Relaxed surfaces of GeS3Si (Pc)

Miller indices refer to the conventional cell with roughly a = 5.5 Å, b = 15.4 Å, c = 5.8 Å, beta = 90.3°. A slab's termination, or an adsorbate's site, needn't be the most stable one. Unless it was free, the lattice is the bulk crystal's, which may come from another functional.

A (010) slab (4 Ge, 12 S and 4 Si atoms), relaxed in r2SCAN+rVV10:
20
Lattice="5.5594 0 0 0.0629 5.6201 0 0 0 27.0387" pbc="T T F"
S 4.231 1.602 6.917
S 1.449 3.891 6.885
Si 0.063 2.759 8.049
Si 2.838 2.759 8.044
S 1.452 1.628 9.211
S 4.229 3.93 9.168
Ge 5.399 5.533 12.216
Ge 2.609 3.024 12.3
S 2.961 5.463 12.376
S 0.164 3.132 12.475
S 0.133 0.322 14.564
Ge 2.577 0.214 14.739
S 2.929 2.653 14.663
Ge 5.367 2.723 14.823
S 1.484 4.438 17.827
S 4.198 1.12 17.871
Si 0.094 5.569 18.99
Si 2.869 5.57 18.995
S 4.263 4.412 20.122
S 1.417 1.081 20.153

A (010) slab (8 Ge, 24 S and 8 Si atoms), relaxed in r2SCAN+rVV10 with the first 20 atoms held:
40
Lattice="5.5594 0 0 0.0629 5.6201 0 0 0 42.6135" pbc="T T F"
S 0.156 0.279 14.545
S 2.954 2.576 14.632
Ge 2.603 0.149 14.754
Ge 5.395 2.672 14.83
S 4.182 1.159 17.847
S 1.466 4.461 17.82
Si 0.077 5.608 18.962
Si 2.853 5.608 18.966
S 1.401 1.156 20.089
S 4.245 4.433 20.077
S 4.214 1.623 22.537
S 1.433 3.966 22.525
Si 2.821 2.798 23.648
Si 0.046 2.797 23.651
S 1.435 1.651 24.793
S 4.213 3.969 24.767
Ge 5.426 5.482 27.783
Ge 2.634 2.959 27.86
S 2.985 5.386 27.981
S 0.187 3.089 28.068
S 4.239 1.573 6.906
S 1.456 3.862 6.878
Si 0.07 2.729 8.04
Si 2.846 2.729 8.035
S 1.46 1.597 9.201
S 4.236 3.899 9.161
Ge 5.419 5.477 12.202
Ge 2.631 2.963 12.277
S 2.986 5.392 12.388
S 0.19 3.085 12.48
S 0.158 0.275 30.133
S 2.955 2.582 30.226
Ge 2.599 0.153 30.336
Ge 5.387 2.667 30.412
S 1.491 4.407 33.413
S 4.205 1.089 33.453
Si 0.101 5.539 34.574
Si 2.877 5.539 34.579
S 1.425 1.052 35.736
S 4.27 4.383 35.708
